Relaxed structures from a DFT study of SiMe3(NMe2) adsorbed on bare TiN(100)

They can include metastable forms and reference structures, such as a clean host or a free molecule. Learned potentials proposed many of the starting structures, and made any amorphous part.

A slab (C5H15N53SiTi52), relaxed in r2SCAN+rVV10 with the first 52 atoms held:
126
Lattice="10.77 0 0 0 10.77 0 0 0 27" pbc="T T F"
N 0 0 5
Ti 2.071 0.414 5
N 4.142 0.828 5
Ti 6.213 1.243 5
N 8.285 1.657 5
Ti 10.356 2.071 5
N 1.657 2.485 5
Ti 3.728 2.9 5
N 5.799 3.314 5
Ti 7.87 3.728 5
N 9.941 4.142 5
Ti 1.243 4.557 5
N 3.314 4.971 5
Ti 5.385 5.385 5
N 7.456 5.799 5
Ti 9.527 6.213 5
N 0.828 6.628 5
Ti 2.9 7.042 5
N 4.971 7.456 5
Ti 7.042 7.87 5
N 9.113 8.285 5
Ti 0.414 8.699 5
N 2.485 9.113 5
Ti 4.557 9.527 5
N 6.628 9.941 5
Ti 8.699 10.356 5
Ti 0 0 7.112
N 2.071 0.414 7.112
Ti 4.142 0.828 7.112
N 6.213 1.243 7.112
Ti 8.285 1.657 7.112
N 10.356 2.071 7.112
Ti 1.657 2.485 7.112
N 3.728 2.9 7.112
Ti 5.799 3.314 7.112
N 7.87 3.728 7.112
Ti 9.941 4.142 7.112
N 1.243 4.557 7.112
Ti 3.314 4.971 7.112
N 5.385 5.385 7.112
Ti 7.456 5.799 7.112
N 9.527 6.213 7.112
Ti 0.828 6.628 7.112
N 2.9 7.042 7.112
Ti 4.971 7.456 7.112
N 7.042 7.87 7.112
Ti 9.113 8.285 7.112
N 0.414 8.699 7.112
Ti 2.485 9.113 7.112
N 4.557 9.527 7.112
Ti 6.628 9.941 7.112
N 8.699 10.356 7.112
N 10.768 -0.001 9.236
Ti 2.08 0.416 9.22
N 4.145 0.827 9.236
Ti 6.212 1.225 9.237
N 8.283 1.655 9.234
Ti 10.356 2.071 9.221
N 1.657 2.485 9.238
Ti 3.729 2.895 9.224
N 5.799 3.311 9.239
Ti 7.87 3.724 9.219
N 9.94 4.142 9.237
Ti 1.242 4.557 9.22
N 3.314 4.97 9.239
Ti 5.383 5.392 9.223
N 7.454 5.802 9.238
Ti 9.525 6.213 9.219
N 0.828 6.628 9.238
Ti 2.903 7.043 9.222
N 4.971 7.459 9.236
Ti 7.035 7.886 9.237
N 9.11 8.284 9.234
Ti 0.41 8.698 9.219
N 2.488 9.114 9.233
Ti 4.575 9.53 9.24
Ti 8.682 10.353 9.226
N 6.628 9.941 9.254
Ti 0.004 0.001 11.219
Ti 4.137 0.827 11.24
Ti 8.287 1.665 11.223
Ti 1.655 2.485 11.228
Ti 5.798 3.32 11.224
Ti 9.94 4.144 11.228
Ti 3.314 4.968 11.228
Ti 7.457 5.792 11.224
Ti 0.828 6.627 11.227
Ti 4.964 7.455 11.239
Ti 9.119 8.279 11.223
Ti 2.475 9.111 11.215
Ti 6.641 9.944 11.331
N 2.067 0.413 11.379
N 6.214 1.252 11.376
N 10.357 2.072 11.387
N 3.725 2.903 11.386
N 7.87 3.729 11.387
N 1.241 4.556 11.383
N 5.383 5.383 11.387
N 9.527 6.21 11.386
N 2.893 7.041 11.38
N 7.047 7.862 11.376
N 0.414 8.698 11.387
N 4.55 9.525 11.382
N 8.713 10.359 11.354
H 4.686 1.069 13.633
H 5.559 7.444 13.639
H 8.442 0.704 13.674
H 3.861 7.956 13.732
H 8.89 9.215 13.676
H 3.313 10.713 13.721
N 6.947 10.004 13.844
H 6.807 1.35 13.937
H 7.625 7.995 13.935
C 7.497 0.553 14.21
C 7.957 8.995 14.211
C 4.197 0.305 14.253
C 4.817 7.964 14.261
Si 5.392 9.697 14.682
H 3.849 0.824 15.15
H 4.698 7.354 15.16
H 7.722 0.619 15.284
H 8.19 9.019 15.284
C 5.669 9.757 16.537
H 6.373 8.998 16.885
H 6.021 10.732 16.881
H 4.715 9.565 17.037

A slab (C5H15N53SiTi52), relaxed in r2SCAN+rVV10 with the first 52 atoms held:
126
Lattice="10.77 0 0 0 10.77 0 0 0 27" pbc="T T F"
N 0 0 5
Ti 2.071 0.414 5
N 4.142 0.828 5
Ti 6.213 1.243 5
N 8.285 1.657 5
Ti 10.356 2.071 5
N 1.657 2.485 5
Ti 3.728 2.9 5
N 5.799 3.314 5
Ti 7.87 3.728 5
N 9.941 4.142 5
Ti 1.243 4.557 5
N 3.314 4.971 5
Ti 5.385 5.385 5
N 7.456 5.799 5
Ti 9.527 6.213 5
N 0.828 6.628 5
Ti 2.9 7.042 5
N 4.971 7.456 5
Ti 7.042 7.87 5
N 9.113 8.285 5
Ti 0.414 8.699 5
N 2.485 9.113 5
Ti 4.557 9.527 5
N 6.628 9.941 5
Ti 8.699 10.356 5
Ti 0 0 7.112
N 2.071 0.414 7.112
Ti 4.142 0.828 7.112
N 6.213 1.243 7.112
Ti 8.285 1.657 7.112
N 10.356 2.071 7.112
Ti 1.657 2.485 7.112
N 3.728 2.9 7.112
Ti 5.799 3.314 7.112
N 7.87 3.728 7.112
Ti 9.941 4.142 7.112
N 1.243 4.557 7.112
Ti 3.314 4.971 7.112
N 5.385 5.385 7.112
Ti 7.456 5.799 7.112
N 9.527 6.213 7.112
Ti 0.828 6.628 7.112
N 2.9 7.042 7.112
Ti 4.971 7.456 7.112
N 7.042 7.87 7.112
Ti 9.113 8.285 7.112
N 0.414 8.699 7.112
Ti 2.485 9.113 7.112
N 4.557 9.527 7.112
Ti 6.628 9.941 7.112
N 8.699 10.356 7.112
Ti 2.067 0.413 9.224
N 4.142 0.828 9.238
Ti 6.215 1.239 9.222
N 8.286 1.654 9.233
Ti 10.358 2.063 9.22
N 1.657 2.485 9.238
Ti 3.728 2.9 9.22
N 5.8 3.314 9.238
Ti 7.869 3.732 9.219
N 9.941 4.144 9.236
Ti 1.243 4.557 9.221
N 3.314 4.972 9.237
Ti 5.384 5.388 9.22
N 7.456 5.802 9.234
Ti 9.524 6.23 9.226
N 0.827 6.63 9.234
Ti 2.896 7.043 9.219
N 4.974 7.459 9.238
Ti 7.057 7.878 9.237
Ti 0.397 8.7 9.237
N 2.483 9.113 9.239
Ti 4.564 9.529 9.223
N 6.631 9.941 9.236
Ti 8.702 10.337 9.24
N 10.769 10.767 9.236
N 9.113 8.284 9.254
Ti 10.769 0.006 11.239
Ti 4.14 0.828 11.228
Ti 8.283 1.668 11.215
Ti 1.657 2.487 11.228
Ti 5.799 3.315 11.227
Ti 9.943 4.138 11.219
Ti 3.315 4.972 11.228
Ti 7.45 5.793 11.223
Ti 0.837 6.626 11.223
Ti 4.964 7.455 11.224
Ti 2.492 9.115 11.224
Ti 6.627 9.948 11.24
Ti 9.116 8.272 11.331
N 2.075 0.417 11.386
N 6.212 1.25 11.379
N 10.355 2.075 11.379
N 3.728 2.901 11.383
N 7.87 3.728 11.388
N 1.243 4.555 11.387
N 5.382 5.385 11.386
N 9.531 6.199 11.354
N 2.901 7.042 11.387
N 7.033 7.866 11.376
N 0.424 8.699 11.376
N 4.554 9.529 11.387
N 8.697 10.362 11.382
H 6.612 9.341 13.636
H 0.231 10.237 13.637
H 7.119 0.272 13.717
H 9.874 0.837 13.737
H 8.398 6.02 13.674
H 10.655 6.478 13.676
N 9.177 7.967 13.844
H 7.171 7.278 13.934
H 0.522 8.116 13.939
C 8.172 6.951 14.209
C 10.498 7.423 14.212
C 7.128 10.089 14.253
C 10.237 10.72 14.262
Si 8.86 9.52 14.682
H 6.515 10.213 15.15
H 10.756 0.29 15.161
H 8.197 6.718 15.283
H 10.563 7.198 15.285
C 8.911 9.24 16.537
H 8.148 8.538 16.88
H 9.883 8.886 16.886
H 8.718 10.194 17.038

A slab (C5H15N53SiTi52), relaxed in r2SCAN+rVV10 with the first 52 atoms held:
126
Lattice="10.77 0 0 0 10.77 0 0 0 27" pbc="T T F"
N 0 0 5
Ti 2.071 0.414 5
N 4.142 0.828 5
Ti 6.213 1.243 5
N 8.285 1.657 5
Ti 10.356 2.071 5
N 1.657 2.485 5
Ti 3.728 2.9 5
N 5.799 3.314 5
Ti 7.87 3.728 5
N 9.941 4.142 5
Ti 1.243 4.557 5
N 3.314 4.971 5
Ti 5.385 5.385 5
N 7.456 5.799 5
Ti 9.527 6.213 5
N 0.828 6.628 5
Ti 2.9 7.042 5
N 4.971 7.456 5
Ti 7.042 7.87 5
N 9.113 8.285 5
Ti 0.414 8.699 5
N 2.485 9.113 5
Ti 4.557 9.527 5
N 6.628 9.941 5
Ti 8.699 10.356 5
Ti 0 0 7.112
N 2.071 0.414 7.112
Ti 4.142 0.828 7.112
N 6.213 1.243 7.112
Ti 8.285 1.657 7.112
N 10.356 2.071 7.112
Ti 1.657 2.485 7.112
N 3.728 2.9 7.112
Ti 5.799 3.314 7.112
N 7.87 3.728 7.112
Ti 9.941 4.142 7.112
N 1.243 4.557 7.112
Ti 3.314 4.971 7.112
N 5.385 5.385 7.112
Ti 7.456 5.799 7.112
N 9.527 6.213 7.112
Ti 0.828 6.628 7.112
N 2.9 7.042 7.112
Ti 4.971 7.456 7.112
N 7.042 7.87 7.112
Ti 9.113 8.285 7.112
N 0.414 8.699 7.112
Ti 2.485 9.113 7.112
N 4.557 9.527 7.112
Ti 6.628 9.941 7.112
N 8.699 10.356 7.112
N 0.003 0.001 9.233
Ti 2.09 0.417 9.24
Ti 6.197 1.24 9.226
N 8.283 1.656 9.236
Ti 10.364 2.073 9.22
N 1.66 2.484 9.236
Ti 3.727 2.882 9.237
N 5.797 3.312 9.234
Ti 7.87 3.728 9.221
N 9.942 4.142 9.238
Ti 1.244 4.553 9.224
N 3.314 4.968 9.239
Ti 5.384 5.381 9.219
N 7.455 5.799 9.237
Ti 9.527 6.213 9.22
N 0.829 6.627 9.238
Ti 2.898 7.049 9.223
N 4.968 7.459 9.238
Ti 7.039 7.87 9.22
N 9.113 8.285 9.238
Ti 0.418 8.7 9.222
N 2.486 9.116 9.236
Ti 4.549 9.543 9.237
N 6.625 9.941 9.234
Ti 8.694 10.355 9.219
N 4.143 0.828 9.254
Ti 8.289 1.658 11.219
Ti 1.651 2.484 11.239
Ti 5.801 3.322 11.223
Ti 9.939 4.142 11.228
Ti 3.312 4.977 11.224
Ti 7.455 5.801 11.228
Ti 0.829 6.625 11.228
Ti 4.971 7.449 11.224
Ti 9.112 8.284 11.227
Ti 2.479 9.112 11.24
Ti 6.634 9.936 11.223
Ti 10.759 10.768 11.215
Ti 4.155 0.831 11.331
N 2.065 0.412 11.382
N 6.228 1.246 11.354
N 10.351 2.07 11.379
N 3.728 2.909 11.376
N 7.872 3.729 11.387
N 1.24 4.56 11.386
N 5.385 5.386 11.388
N 9.526 6.213 11.383
N 2.898 7.04 11.387
N 7.042 7.868 11.386
N 0.407 8.698 11.38
N 4.561 9.519 11.376
N 8.698 10.355 11.388
H 2.2 2.728 13.629
H 3.072 9.106 13.638
H 6.404 0.106 13.678
H 0.824 1.608 13.73
H 5.956 2.365 13.674
H 1.374 9.618 13.73
N 4.461 0.894 13.845
H 4.321 3.01 13.935
H 5.14 9.655 13.938
C 5.01 2.213 14.21
C 5.472 10.655 14.213
C 1.713 1.967 14.255
C 2.329 9.625 14.259
Si 2.906 0.587 14.682
H 1.373 2.491 15.152
H 2.21 9.015 15.158
H 5.234 2.28 15.283
H 5.703 10.68 15.287
C 3.183 0.646 16.537
H 3.539 1.619 16.881
H 3.883 10.654 16.885
H 2.228 0.459 17.037

A slab (C5H15N53SiTi52), relaxed in r2SCAN+rVV10 with the first 52 atoms held:
126
Lattice="10.77 0 0 0 10.77 0 0 0 27" pbc="T T F"
N 0 0 5
Ti 2.071 0.414 5
N 4.142 0.828 5
Ti 6.213 1.243 5
N 8.285 1.657 5
Ti 10.356 2.071 5
N 1.657 2.485 5
Ti 3.728 2.9 5
N 5.799 3.314 5
Ti 7.87 3.728 5
N 9.941 4.142 5
Ti 1.243 4.557 5
N 3.314 4.971 5
Ti 5.385 5.385 5
N 7.456 5.799 5
Ti 9.527 6.213 5
N 0.828 6.628 5
Ti 2.9 7.042 5
N 4.971 7.456 5
Ti 7.042 7.87 5
N 9.113 8.285 5
Ti 0.414 8.699 5
N 2.485 9.113 5
Ti 4.557 9.527 5
N 6.628 9.941 5
Ti 8.699 10.356 5
Ti 0 0 7.112
N 2.071 0.414 7.112
Ti 4.142 0.828 7.112
N 6.213 1.243 7.112
Ti 8.285 1.657 7.112
N 10.356 2.071 7.112
Ti 1.657 2.485 7.112
N 3.728 2.9 7.112
Ti 5.799 3.314 7.112
N 7.87 3.728 7.112
Ti 9.941 4.142 7.112
N 1.243 4.557 7.112
Ti 3.314 4.971 7.112
N 5.385 5.385 7.112
Ti 7.456 5.799 7.112
N 9.527 6.213 7.112
Ti 0.828 6.628 7.112
N 2.9 7.042 7.112
Ti 4.971 7.456 7.112
N 7.042 7.87 7.112
Ti 9.113 8.285 7.112
N 0.414 8.699 7.112
Ti 2.485 9.113 7.112
N 4.557 9.527 7.112
Ti 6.628 9.941 7.112
N 8.699 10.356 7.112
Ti 2.073 0.406 9.22
N 4.142 0.828 9.238
Ti 6.213 1.243 9.22
N 8.285 1.657 9.238
Ti 10.354 2.076 9.219
N 1.656 2.487 9.236
Ti 3.728 2.9 9.221
N 5.799 3.315 9.237
Ti 7.87 3.731 9.22
N 9.941 4.145 9.234
Ti 1.24 4.574 9.226
N 3.312 4.973 9.234
Ti 5.381 5.386 9.219
N 7.459 5.802 9.238
Ti 9.543 6.221 9.237
Ti 2.882 7.044 9.237
N 4.968 7.456 9.239
Ti 7.049 7.872 9.223
N 9.116 8.284 9.236
Ti 0.418 8.68 9.24
N 2.484 9.11 9.236
Ti 4.552 9.526 9.224
N 6.627 9.941 9.238
Ti 8.7 10.352 9.222
N 0.001 10.767 9.233
N 0.828 6.627 9.254
Ti 10.768 0.011 11.215
Ti 4.142 0.831 11.228
Ti 8.284 1.658 11.227
Ti 1.657 2.481 11.219
Ti 5.8 3.315 11.228
Ti 9.936 4.136 11.223
Ti 3.322 4.969 11.223
Ti 7.449 5.799 11.224
Ti 4.977 7.458 11.224
Ti 9.112 8.292 11.239
Ti 2.484 9.118 11.24
Ti 6.625 9.941 11.228
Ti 0.831 6.615 11.331
N 2.07 0.419 11.379
N 6.213 1.244 11.383
N 10.355 2.071 11.387
N 3.729 2.898 11.387
N 7.867 3.728 11.386
N 1.246 4.542 11.354
N 5.386 5.385 11.387
N 9.518 6.209 11.376
N 2.909 7.042 11.376
N 7.04 7.872 11.387
N 0.412 8.705 11.382
N 4.56 9.53 11.386
N 8.697 10.363 11.38
H 9.11 7.713 13.644
H 2.739 8.558 13.629
H 0.091 4.371 13.678
H 2.353 4.806 13.671
H 9.625 9.409 13.748
H 1.618 9.935 13.707
N 0.892 6.309 13.845
H 9.649 5.643 13.938
H 3.008 6.436 13.935
C 10.646 5.305 14.212
C 2.207 5.751 14.209
C 1.977 9.054 14.245
C 9.633 8.448 14.27
Si 0.596 7.866 14.682
H 2.497 9.407 15.139
H 9.026 8.561 15.172
H 10.67 5.074 15.286
H 2.273 5.524 15.282
C 0.667 7.591 16.537
H 10.679 6.888 16.891
H 1.644 7.238 16.874
H 0.479 8.545 17.038

A slab (C5H15N53SiTi52), relaxed in r2SCAN+rVV10 with the first 52 atoms held:
126
Lattice="10.77 0 0 0 10.77 0 0 0 27" pbc="T T F"
N 0 0 5
Ti 2.071 0.414 5
N 4.142 0.828 5
Ti 6.213 1.243 5
N 8.285 1.657 5
Ti 10.356 2.071 5
N 1.657 2.485 5
Ti 3.728 2.9 5
N 5.799 3.314 5
Ti 7.87 3.728 5
N 9.941 4.142 5
Ti 1.243 4.557 5
N 3.314 4.971 5
Ti 5.385 5.385 5
N 7.456 5.799 5
Ti 9.527 6.213 5
N 0.828 6.628 5
Ti 2.9 7.042 5
N 4.971 7.456 5
Ti 7.042 7.87 5
N 9.113 8.285 5
Ti 0.414 8.699 5
N 2.485 9.113 5
Ti 4.557 9.527 5
N 6.628 9.941 5
Ti 8.699 10.356 5
Ti 0 0 7.112
N 2.071 0.414 7.112
Ti 4.142 0.828 7.112
N 6.213 1.243 7.112
Ti 8.285 1.657 7.112
N 10.356 2.071 7.112
Ti 1.657 2.485 7.112
N 3.728 2.9 7.112
Ti 5.799 3.314 7.112
N 7.87 3.728 7.112
Ti 9.941 4.142 7.112
N 1.243 4.557 7.112
Ti 3.314 4.971 7.112
N 5.385 5.385 7.112
Ti 7.456 5.799 7.112
N 9.527 6.213 7.112
Ti 0.828 6.628 7.112
N 2.9 7.042 7.112
Ti 4.971 7.456 7.112
N 7.042 7.87 7.112
Ti 9.113 8.285 7.112
N 0.414 8.699 7.112
Ti 2.485 9.113 7.112
N 4.557 9.527 7.112
Ti 6.628 9.941 7.112
N 8.699 10.356 7.112
Ti 2.054 0.416 9.237
N 4.14 0.829 9.239
Ti 6.221 1.245 9.223
N 8.287 1.657 9.236
Ti 10.359 2.053 9.24
N 1.656 2.483 9.236
Ti 3.724 2.898 9.224
N 5.799 3.313 9.239
Ti 7.872 3.724 9.222
N 9.943 4.139 9.233
Ti 1.244 4.548 9.22
N 3.313 4.97 9.238
Ti 5.385 5.385 9.22
N 7.456 5.799 9.238
Ti 9.526 6.218 9.219
N 0.828 6.63 9.236
Ti 2.9 7.042 9.221
N 4.971 7.457 9.237
Ti 7.041 7.873 9.22
N 9.113 8.288 9.234
Ti 0.411 8.716 9.226
N 2.484 9.115 9.234
Ti 4.553 9.528 9.219
N 6.631 9.944 9.238
Ti 8.714 10.363 9.237
N 0 -0.001 9.255
Ti 4.149 0.83 11.224
Ti 8.284 1.664 11.24
Ti 1.655 2.491 11.239
Ti 5.797 3.314 11.228
Ti 9.939 4.153 11.215
Ti 3.314 4.973 11.228
Ti 7.456 5.8 11.227
Ti 0.829 6.623 11.219
Ti 4.972 7.457 11.228
Ti 9.107 8.279 11.224
Ti 2.494 9.111 11.223
Ti 6.621 9.941 11.224
Ti 0.003 10.757 11.331
N 2.081 0.414 11.376
N 6.211 1.244 11.387
N 10.354 2.078 11.381
N 3.732 2.903 11.386
N 7.869 3.735 11.38
N 1.241 4.561 11.379
N 5.385 5.386 11.383
N 9.527 6.214 11.387
N 2.9 7.04 11.387
N 7.039 7.87 11.387
N 0.418 8.685 11.354
N 4.558 9.528 11.387
N 8.69 10.351 11.376
H 8.274 1.065 13.629
H 1.891 1.948 13.631
H 8.774 2.767 13.735
H 0.766 3.321 13.721
H 10.055 8.508 13.678
H 1.542 8.965 13.677
N 0.066 10.454 13.846
H 8.83 9.769 13.938
H 2.181 10.602 13.937
C 9.831 9.44 14.213
C 1.387 9.91 14.212
C 8.787 1.806 14.256
C 1.128 2.437 14.252
Si 10.522 1.239 14.681
H 1.648 2.783 15.149
H 8.173 1.913 15.154
H 9.856 9.208 15.286
H 1.454 9.686 15.286
C 10.581 0.966 16.537
H 9.824 0.261 16.886
H 0.787 0.617 16.882
H 10.386 1.92 17.035

A slab (C5H15N53SiTi52), relaxed in rev-vdW-DF2 with the first 52 atoms held:
126
Lattice="10.7851 0 0 0 10.7851 0 0 0 27.0378" pbc="T T F"
N 0 0 5.007
Ti 2.074 0.415 5.007
N 4.148 0.829 5.007
Ti 6.222 1.245 5.007
N 8.297 1.659 5.007
Ti 10.37 2.074 5.007
N 1.659 2.489 5.007
Ti 3.733 2.904 5.007
N 5.807 3.319 5.007
Ti 7.881 3.733 5.007
N 9.955 4.148 5.007
Ti 1.245 4.563 5.007
N 3.319 4.978 5.007
Ti 5.393 5.393 5.007
N 7.466 5.807 5.007
Ti 9.54 6.222 5.007
N 0.829 6.637 5.007
Ti 2.904 7.052 5.007
N 4.978 7.466 5.007
Ti 7.052 7.881 5.007
N 9.126 8.297 5.007
Ti 0.415 8.711 5.007
N 2.489 9.126 5.007
Ti 4.563 9.54 5.007
N 6.637 9.955 5.007
Ti 8.711 10.37 5.007
Ti 0 0 7.122
N 2.074 0.415 7.122
Ti 4.148 0.829 7.122
N 6.222 1.245 7.122
Ti 8.297 1.659 7.122
N 10.37 2.074 7.122
Ti 1.659 2.489 7.122
N 3.733 2.904 7.122
Ti 5.807 3.319 7.122
N 7.881 3.733 7.122
Ti 9.955 4.148 7.122
N 1.245 4.563 7.122
Ti 3.319 4.978 7.122
N 5.393 5.393 7.122
Ti 7.466 5.807 7.122
N 9.54 6.222 7.122
Ti 0.829 6.637 7.122
N 2.904 7.052 7.122
Ti 4.978 7.466 7.122
N 7.052 7.881 7.122
Ti 9.126 8.297 7.122
N 0.415 8.711 7.122
Ti 2.489 9.126 7.122
N 4.563 9.54 7.122
Ti 6.637 9.955 7.122
N 8.711 10.37 7.122
N 10.783 -0.001 9.25
Ti 2.081 0.416 9.229
N 4.151 0.828 9.248
Ti 6.221 1.227 9.246
N 8.294 1.658 9.246
Ti 10.37 2.074 9.23
Ti 3.734 2.9 9.232
Ti 7.881 3.73 9.228
Ti 1.244 4.563 9.229
Ti 5.391 5.399 9.231
Ti 9.538 6.222 9.228
Ti 2.907 7.053 9.231
N 4.978 7.469 9.248
Ti 7.045 7.897 9.246
N 9.123 8.296 9.246
Ti 0.411 8.71 9.228
N 2.492 9.127 9.246
Ti 4.582 9.544 9.249
Ti 8.694 10.367 9.237
N 1.659 2.488 9.251
N 5.807 3.316 9.252
N 9.954 4.148 9.251
N 3.319 4.977 9.252
N 7.464 5.81 9.252
N 0.83 6.637 9.251
N 6.637 9.955 9.267
Ti 0.004 0.001 11.234
Ti 8.298 1.668 11.237
Ti 1.657 2.489 11.243
Ti 5.806 3.324 11.239
Ti 9.954 4.149 11.243
Ti 3.318 4.975 11.243
Ti 7.467 5.801 11.239
Ti 0.829 6.636 11.242
Ti 9.132 8.29 11.237
Ti 2.479 9.124 11.229
Ti 4.142 0.829 11.25
Ti 4.971 7.465 11.251
Ti 6.647 9.957 11.346
N 2.07 0.414 11.394
N 6.221 1.254 11.393
N 10.371 2.075 11.4
N 3.73 2.906 11.4
N 7.881 3.734 11.401
N 1.243 4.562 11.397
N 5.391 5.391 11.4
N 9.541 6.22 11.4
N 2.897 7.051 11.394
N 7.056 7.873 11.392
N 0.414 8.71 11.401
N 4.556 9.538 11.398
N 8.724 10.374 11.372
H 8.45 0.716 13.711
H 4.667 1.072 13.687
H 5.552 7.441 13.687
H 8.906 9.226 13.711
H 3.844 7.962 13.794
H 3.292 10.718 13.795
N 6.953 10.018 13.89
H 6.801 1.357 13.976
H 7.631 7.998 13.974
C 4.187 0.302 14.319
C 7.5 0.558 14.253
C 4.811 7.966 14.319
C 7.968 9.005 14.252
Si 5.393 9.705 14.743
H 3.846 0.826 15.226
H 4.697 7.351 15.226
H 7.728 0.631 15.334
H 8.207 9.024 15.333
C 5.688 9.764 16.604
H 6.399 8.997 16.945
H 6.05 10.744 16.946
H 4.732 9.572 17.117

A slab (C5H15N53SiTi52), relaxed in vdW-DF2 with the first 52 atoms held:
126
Lattice="11.0371 0 0 0 11.0371 0 0 0 27.6696" pbc="T T F"
N 0 0 5.124
Ti 2.122 0.424 5.124
N 4.245 0.849 5.124
Ti 6.367 1.274 5.124
N 8.491 1.698 5.124
Ti 10.613 2.122 5.124
N 1.698 2.547 5.124
Ti 3.821 2.972 5.124
N 5.943 3.396 5.124
Ti 8.065 3.821 5.124
N 10.188 4.245 5.124
Ti 1.274 4.67 5.124
N 3.396 5.094 5.124
Ti 5.519 5.519 5.124
N 7.641 5.943 5.124
Ti 9.763 6.367 5.124
N 0.849 6.792 5.124
Ti 2.972 7.217 5.124
N 5.094 7.641 5.124
Ti 7.217 8.065 5.124
N 9.339 8.491 5.124
Ti 0.424 8.915 5.124
N 2.547 9.339 5.124
Ti 4.67 9.763 5.124
N 6.792 10.188 5.124
Ti 8.915 10.613 5.124
Ti 0 0 7.288
N 2.122 0.424 7.288
Ti 4.245 0.849 7.288
N 6.367 1.274 7.288
Ti 8.491 1.698 7.288
N 10.613 2.122 7.288
Ti 1.698 2.547 7.288
N 3.821 2.972 7.288
Ti 5.943 3.396 7.288
N 8.065 3.821 7.288
Ti 10.188 4.245 7.288
N 1.274 4.67 7.288
Ti 3.396 5.094 7.288
N 5.519 5.519 7.288
Ti 7.641 5.943 7.288
N 9.763 6.367 7.288
Ti 0.849 6.792 7.288
N 2.972 7.217 7.288
Ti 5.094 7.641 7.288
N 7.217 8.065 7.288
Ti 9.339 8.491 7.288
N 0.424 8.915 7.288
Ti 2.547 9.339 7.288
N 4.67 9.763 7.288
Ti 6.792 10.188 7.288
N 8.915 10.613 7.288
Ti 2.13 0.425 9.447
Ti 10.613 2.122 9.447
Ti 3.822 2.97 9.449
Ti 8.065 3.816 9.446
Ti 1.274 4.669 9.447
Ti 5.518 5.522 9.446
Ti 9.762 6.366 9.447
Ti 2.972 7.217 9.447
Ti 0.42 8.913 9.445
N 11.035 -0.001 9.478
N 4.247 0.849 9.474
Ti 6.368 1.254 9.466
N 8.489 1.697 9.473
N 1.698 2.546 9.478
N 5.944 3.393 9.48
N 10.187 4.245 9.479
N 3.397 5.093 9.479
N 7.64 5.945 9.48
N 0.849 6.792 9.478
N 5.095 7.643 9.476
Ti 7.213 8.084 9.464
N 9.337 8.49 9.474
N 2.549 9.34 9.475
Ti 4.689 9.768 9.468
N 6.792 10.188 9.494
Ti 8.895 10.609 9.461
Ti 0.005 0 11.506
Ti 4.239 0.854 11.514
Ti 8.494 1.707 11.506
Ti 1.694 2.548 11.514
Ti 5.943 3.4 11.511
Ti 10.187 4.248 11.514
Ti 3.396 5.091 11.515
Ti 7.641 5.938 11.511
Ti 0.851 6.791 11.514
Ti 5.092 7.633 11.51
Ti 9.345 8.483 11.507
Ti 2.541 9.335 11.503
Ti 6.792 10.189 11.61
N 8.926 10.614 11.638
N 2.12 0.424 11.651
N 6.366 1.283 11.654
N 10.614 2.123 11.655
N 3.818 2.974 11.654
N 8.066 3.821 11.656
N 1.273 4.669 11.652
N 5.517 5.517 11.655
N 9.764 6.366 11.655
N 2.969 7.215 11.652
N 7.218 8.056 11.652
N 0.425 8.913 11.655
N 4.661 9.76 11.652
H 3.732 0.126 14.001
H 8.661 0.593 14.092
H 4.476 8.22 14.079
H 8.953 9.303 14.142
H 7.609 8.189 14.446
N 7.075 10.256 14.426
H 7.102 1.356 14.454
C 7.758 0.523 14.705
H 4.803 1.371 14.676
C 8.038 9.15 14.725
C 4.318 0.413 14.88
C 4.792 8.379 15.113
H 5.474 7.572 15.394
Si 5.538 10.093 15.374
H 3.601 0.58 15.69
H 3.895 8.279 15.734
H 8.066 0.614 15.756
H 8.329 9.125 15.785
C 5.915 10.291 17.227
H 6.279 0.256 17.471
H 6.657 9.57 17.582
H 5 10.128 17.805
